Relaxed structures: Fm-3m NaI(100) on P63/m Ba4Ta2O9(10-12)

6 cells of NaI(100) on 1 of Ba4Ta2O9(10-12), with [001] along [1-210]; the film is strained by +1.8% and −4.9% in the plane and +1.0% along its normal. The learned potential PET-MAD placed the film on the substrate, for up to three pairs of terminations. DFT then relaxed up to 6 Å on each side of the interface, with the rest of the substrate held and the rest of the film rigid, and the same atoms of each slab alone.

The interface (40 Ba, 36 I, 36 Na, 90 O and 20 Ta atoms), relaxed in r2SCAN+rVV10:
222
Lattice="6.0694 0 0 0 19.4946 0 0 0 56" pbc="T T F"
O 4.5 13.931 7.555
O 1.426 13.905 7.796
Ba 5.959 11.847 7.933
O 2.521 4.77 8.168
O 3.032 11.537 8.27
Ba 0.054 4.116 8.434
Ta 3.052 13.55 8.628
Ba 6.067 14.868 9.716
O 4.849 10.043 9.832
O 3.103 15.148 9.755
Ta 3.057 4.817 9.932
O 4.731 5.743 9.862
Ba 0.118 7.956 9.93
O 4.273 2.997 9.968
O 4.564 12.77 10.037
Ba 3.032 17.584 10.071
Ta 3.229 10.985 10.196
O 1.551 3.26 10.286
O 1.829 12.606 10.295
O 1.95 9.626 10.529
O 1.849 6.119 10.593
O 2.658 0.627 10.651
Ba 0.109 0.886 10.81
O 0.983 17.024 11.29
Ta 3.06 2.307 11.498
Ba 0.125 11.456 11.86
O 3.339 4.318 12.057
O 3.597 11.309 12.055
O 4.389 17.189 12.081
Ba 3.094 14.105 12.234
Ba 0.031 4.678 12.261
O 5.83 14.657 12.441
O 4.569 1.749 12.492
Ba 3.017 7.457 12.525
O 5.707 7.683 12.512
O 1.679 2.214 12.816
Ta 6.044 16.646 12.879
O 0.415 18.24 13.836
O 1.214 12.793 13.971
O 1.459 15.666 14.137
Ba 3.035 17.966 14.142
O 1.169 6.045 14.334
O 1.63 8.801 14.317
Ba 0 1.244 14.447
Ta 0 7.841 14.384
Ba 3.035 10.991 14.447
Ta 0 14.141 14.511
O 4.439 13.181 14.578
O 4.9 15.937 14.56
Ba 3.035 4.017 14.752
O 4.61 6.316 14.757
O 4.855 9.189 14.923
O 5.654 3.742 15.058
O 4.249 0.058 15.885
Ta 0 5.339 15.986
Ba 3.035 14.709 16.228
O 0.415 14.316 16.349
O 1.405 0.446 16.491
O 0.29 7.408 16.463
Ba 3.035 7.535 16.66
Ba 0 17.282 16.66
O 1.63 4.876 16.83
O 2.745 17.409 16.858
O 2.619 10.501 16.972
Ba 0 10.108 17.093
Ta 3.035 19.478 17.335
O 4.855 5.264 17.436
O 3.45 1.58 18.262
O 4.249 15.628 18.398
Ba 0 1.306 18.569
O 4.494 18.501 18.563
O 4.665 11.636 18.743
O 4.204 8.88 18.761
Ta 3.035 10.676 18.81
Ba 3.035 4.078 18.874
Ba 0 13.826 18.874
Ta 3.035 16.976 18.937
O 1.405 16.016 19.004
O 1.866 18.771 18.986
Ba 0 6.851 19.179
O 1.576 9.151 19.184
O 1.82 12.024 19.349
O 2.619 6.576 19.485
O 1.214 2.892 20.311
Ta 3.035 8.173 20.413
Ba 0 17.543 20.654
O 3.45 17.15 20.776
O 4.439 3.28 20.917
O 3.325 10.243 20.889
Ba 3.035 0.622 21.087
Ba 0 10.369 21.087
O 5.779 0.748 21.285
O 4.665 7.711 21.256
O 5.654 13.336 21.398
Ba 3.035 12.942 21.52
Ta 0 2.818 21.761
O 1.82 8.099 21.863
O 0.415 4.415 22.689
O 1.214 18.462 22.825
O 1.459 1.841 22.99
Ba 3.035 4.14 22.995
O 1.169 11.714 23.188
Ta 0 13.51 23.237
O 1.63 14.47 23.17
Ba 0 6.913 23.3
Ba 3.035 16.66 23.3
Ta 0 0.315 23.364
O 4.9 2.111 23.413
O 4.439 18.85 23.431
Ba 3.035 9.686 23.605
O 4.61 11.985 23.61
O 4.855 14.858 23.776
O 5.654 9.411 23.911
O 4.043 6.125 24.6
Ta 0.017 11.024 24.854
O 0.329 0.31 25.237
Ba 2.988 0.659 25.177
O 0.293 12.997 25.282
Ba 0.02 3.592 25.411
Ba 2.996 13.626 25.405
O 1.263 6.378 25.477
O 2.686 3.941 25.631
O 1.593 10.376 25.726
Ba 5.958 16.945 25.735
O 2.573 17.048 25.688
Ta 2.992 6.001 26.183
O 5.008 10.718 26.415
Ba 5.911 8.001 26.678
O 4.26 2.094 26.79
O 3.39 7.753 26.882
O 4.615 4.999 27.167
O 4.212 15.284 27.424
O 1.54 15.2 27.496
Ta 3.165 3.424 27.645
Ta 2.833 16.985 27.582
O 4.357 18.096 27.631
O 3.052 12.715 27.848
Ba 5.861 13.101 27.803
O 1.465 2.606 27.885
O 2.177 5.221 27.895
Ba 2.963 10.169 27.85
O 1.299 18.041 27.93
Ba 5.82 0.705 28.192
Ta 2.855 14.306 28.929
Ba 0.075 4.685 29.143
O 4.075 3.144 29.29
Ba 5.914 16.32 29.38
O 2.844 16.282 29.492
O 1.34 13.811 29.888
O 4.379 14.116 30.04
I 0.538 8.375 30.199
Na 3.751 2.579 31.379
Na 5.966 13.131 31.429
Na 3.371 15.577 31.68
I 4.013 18.96 31.733
I 3.297 11.536 32.056
I 0.789 2.671 32.184
I 3.926 5.757 32.223
Na 4.21 8.776 32.266
Na 0.927 5.812 32.623
Na 0.974 19.003 32.595
I 0.534 15.893 32.756
Na 3.715 12.298 35.163
I 3.894 8.925 35.446
I 3.853 2.543 35.495
I 0.685 12.282 35.537
Na 3.887 18.745 35.473
Na 0.818 2.607 35.554
Na 3.889 5.682 35.568
I 0.851 5.909 35.615
I 3.728 15.546 35.585
I 0.844 18.918 35.643
Na 0.864 9.216 35.763
Na 0.703 15.495 35.753
I 0.793 2.562 38.81
Na 3.828 2.562 38.81
Na 0.793 5.811 38.81
I 3.828 5.811 38.81
I 0.793 9.061 38.81
Na 3.828 9.061 38.81
Na 0.793 12.31 38.81
I 3.828 12.31 38.81
I 0.793 15.559 38.81
Na 3.828 15.559 38.81
Na 0.793 18.808 38.81
I 3.828 18.808 38.81
Na 0.793 2.562 42.034
I 3.828 2.562 42.034
I 0.793 5.811 42.034
Na 3.828 5.811 42.034
Na 0.793 9.061 42.034
I 3.828 9.061 42.034
I 0.793 12.31 42.034
Na 3.828 12.31 42.034
Na 0.793 15.559 42.034
I 3.828 15.559 42.034
I 0.793 18.808 42.034
Na 3.828 18.808 42.034
I 0.798 2.564 45.207
I 3.833 5.813 45.207
I 0.798 9.062 45.207
I 3.833 12.312 45.207
I 0.798 15.561 45.207
I 3.833 18.81 45.207
Na 3.834 2.57 45.283
Na 0.799 5.819 45.283
Na 3.834 9.068 45.283
Na 0.799 12.318 45.283
Na 3.834 15.567 45.283
Na 0.799 18.816 45.283
Na 0.802 2.568 48.319
Na 3.836 5.817 48.319
Na 0.802 9.067 48.319
Na 3.836 12.316 48.319
Na 0.802 15.565 48.319
Na 3.836 18.814 48.319
I 3.837 2.566 48.523
I 0.802 5.815 48.523
I 3.837 9.064 48.523
I 0.802 12.313 48.523
I 3.837 15.563 48.523
I 0.802 18.812 48.523

The strained slab of Fm-3m NaI(100) alone (36 I and 36 Na atoms), relaxed in r2SCAN+rVV10:
72
Lattice="6.0694 0 0 0 19.4946 0 0 0 30.24" pbc="T T F"
I 0.834 2.586 7.026
I 3.87 5.832 7.021
I 0.84 9.085 7.024
I 3.871 12.323 7.039
I 0.834 15.582 7.022
I 3.87 18.822 7.025
Na 3.868 2.581 7.227
Na 0.835 5.834 7.217
Na 3.876 9.072 7.219
Na 0.835 12.352 7.23
Na 3.87 15.572 7.225
Na 0.836 18.834 7.218
Na 0.833 2.582 10.249
Na 3.867 5.834 10.248
Na 0.833 9.078 10.244
Na 0.833 15.58 10.248
I 3.867 2.581 10.326
I 0.833 5.83 10.331
I 3.868 9.077 10.335
I 0.83 12.332 10.331
Na 3.865 12.319 10.255
I 3.868 15.577 10.332
I 0.832 18.829 10.332
Na 3.868 18.827 10.251
I 0.828 2.58 13.507
Na 3.862 2.58 13.507
Na 0.828 5.83 13.507
I 3.862 5.83 13.507
I 0.828 9.079 13.507
Na 3.862 9.079 13.507
Na 0.828 12.328 13.507
I 3.862 12.328 13.507
I 0.828 15.577 13.507
Na 3.862 15.577 13.507
Na 0.828 18.826 13.507
I 3.862 18.826 13.507
Na 0.828 2.58 16.73
I 3.862 2.58 16.73
I 0.828 5.83 16.73
Na 3.862 5.83 16.73
Na 0.828 9.079 16.73
I 3.862 9.079 16.73
I 0.828 12.328 16.73
Na 3.862 12.328 16.73
Na 0.828 15.577 16.73
I 3.862 15.577 16.73
I 0.828 18.826 16.73
Na 3.862 18.826 16.73
I 0.833 2.582 19.903
I 3.868 5.831 19.903
I 0.833 9.081 19.903
I 3.868 12.33 19.903
I 0.833 15.579 19.903
I 3.868 18.828 19.903
Na 3.869 2.588 19.979
Na 0.834 5.837 19.979
Na 3.869 9.086 19.979
Na 0.834 12.336 19.979
Na 3.869 15.585 19.979
Na 0.834 18.834 19.979
Na 0.836 2.587 23.015
Na 3.871 5.836 23.015
Na 0.836 9.085 23.015
Na 3.871 12.334 23.015
Na 0.836 15.583 23.015
Na 3.871 18.832 23.015
I 3.872 2.584 23.22
I 0.837 5.833 23.22
I 3.872 9.082 23.22
I 0.837 12.332 23.22
I 3.872 15.581 23.22
I 0.837 18.83 23.22
